Relaxed structures: PtSe2 on PbI2

In the stack, the two sheets are strained by up to about 3% to share a cell.

The stack (I18Pb9Pt13Se26), relaxed in r2SCAN+rVV10:
66
Lattice="13.499 0 0 -6.7495 11.6905 0 0 0 24.0317" pbc="T T F"
I 0 2.598 6.969
I 4.501 2.598 6.968
I 9.001 2.598 6.968
I -2.252 6.496 6.967
I 2.249 6.493 6.967
I 6.749 6.494 6.968
I -4.5 10.393 6.968
I 0.001 10.392 6.966
I 4.5 10.39 6.967
Pb 4.501 -0.001 8.882
Pb 8.995 -0.001 8.883
Pb 2.252 3.901 8.88
Pb 6.749 3.898 8.889
Pb 11.246 3.897 8.881
Pb -4.498 7.79 8.885
Pb 0.001 7.795 8.886
Pb 4.501 7.794 8.885
Pb -6.749 11.688 8.876
I 2.258 1.29 10.781
I 6.752 1.297 10.811
I 11.24 1.311 10.786
I 0.01 5.206 10.799
I 4.507 5.193 10.81
I 8.998 5.202 10.812
I -2.25 9.084 10.811
I 2.244 9.094 10.813
I 6.737 9.083 10.797
Se 11.739 0.763 14.426
Se 1.863 1.674 14.43
Se 5.497 2.57 14.403
Se 9.137 3.463 14.404
Se -0.736 4.358 14.416
Se 2.9 5.267 14.406
Se 6.541 6.166 14.399
Se -3.324 7.064 14.4
Se 0.308 7.962 14.399
Se 3.952 8.862 14.404
Se 7.586 9.769 14.419
Se -2.287 10.67 14.408
Se 1.352 11.559 14.401
Pt 0.312 0.169 15.722
Pt 3.945 1.071 15.71
Pt 7.577 1.967 15.699
Pt 11.209 2.865 15.712
Pt 1.345 3.772 15.714
Pt 4.982 4.668 15.7
Pt 8.617 5.566 15.697
Pt -1.249 6.465 15.701
Pt 2.387 7.366 15.699
Pt 6.023 8.263 15.703
Pt -3.839 9.162 15.705
Pt -0.208 10.061 15.698
Pt 3.425 10.958 15.706
Se 6.024 0.468 16.999
Se 9.649 1.365 17.003
Se -0.212 2.271 17.011
Se 3.427 3.173 17.004
Se 7.06 4.067 16.996
Se -2.808 4.968 17.001
Se 0.829 5.873 17.002
Se 4.463 6.766 16.998
Se 8.101 7.66 16.998
Se -1.762 8.563 16.999
Se 1.865 9.46 16.998
Se 5.499 10.356 17.006
Se -4.357 11.258 17.009
